Relaxed point defects in Zr2CN (R-3m)

Each is one defect in a periodic cell, named by the atoms that it adds and removes. Nearby atoms may have rearranged, and its site needn't be the most stable one. Unless it was free, the lattice is the bulk crystal's, which may come from another functional.

One interstitial H atom (C13HN13Zr26), relaxed in r2SCAN with the lattice free:
53
Lattice="-4.9246 -4.7459 5.3759 -6.5846 1.9073 -5.385 -9.8602 -9.4987 -5.3922" pbc="T T T"
Zr -14.797 -6.645 -9.465
N -14.793 -8.542 -8.101
N -13.144 -5.69 -8.1
Zr -16.42 -7.599 -6.752
Zr -18.075 -10.435 -6.73
Zr -13.143 -7.589 -6.743
Zr -11.504 -4.743 -6.723
Zr -9.872 -1.893 -6.734
C -16.429 -9.493 -5.41
C -13.142 -9.491 -5.416
C -14.799 -6.638 -5.41
C -11.5 -6.642 -5.406
C -9.858 -3.788 -5.407
C -8.224 -0.936 -5.403
Zr -16.417 -11.404 -4.083
Zr -14.786 -8.535 -4.093
Zr -11.498 -8.538 -4.086
Zr -13.148 -5.692 -4.081
Zr -9.849 -5.692 -4.079
Zr -6.579 0.017 -4.072
Zr -8.266 -2.775 -4.029
N -14.779 -10.438 -2.724
N -11.502 -10.442 -2.723
N -16.433 -7.591 -2.718
N -13.146 -7.591 -2.725
N -9.86 -7.596 -2.716
N -11.501 -4.74 -2.716
N -8.213 -4.742 -2.707
N -9.856 -1.883 -2.717
N -6.575 -1.889 -2.709
Zr -14.78 -12.352 -1.361
Zr -13.187 -9.52 -1.434
Zr -11.509 -6.618 -1.368
Zr -6.575 -3.797 -1.351
Zr -8.216 -6.644 -1.345
Zr -9.859 -3.796 -1.346
Zr -4.932 -0.943 -1.349
C -13.132 -11.391 -0.031
C -11.456 -8.517 -0.039
C -9.863 -5.695 -0.022
C -6.567 -5.697 -0.021
C -11.502 -2.835 -0.026
C -8.215 -2.844 -0.021
C -4.927 -2.846 -0.024
H -12.392 -9.061 0.328
Zr -9.839 -7.58 1.32
Zr -4.931 -4.751 1.307
Zr -8.212 -4.739 1.308
Zr -3.283 -1.888 1.296
Zr -11.456 -10.518 1.35
N -8.209 -6.644 2.664
N -6.566 -3.795 2.668
Zr -6.569 -5.691 4.026
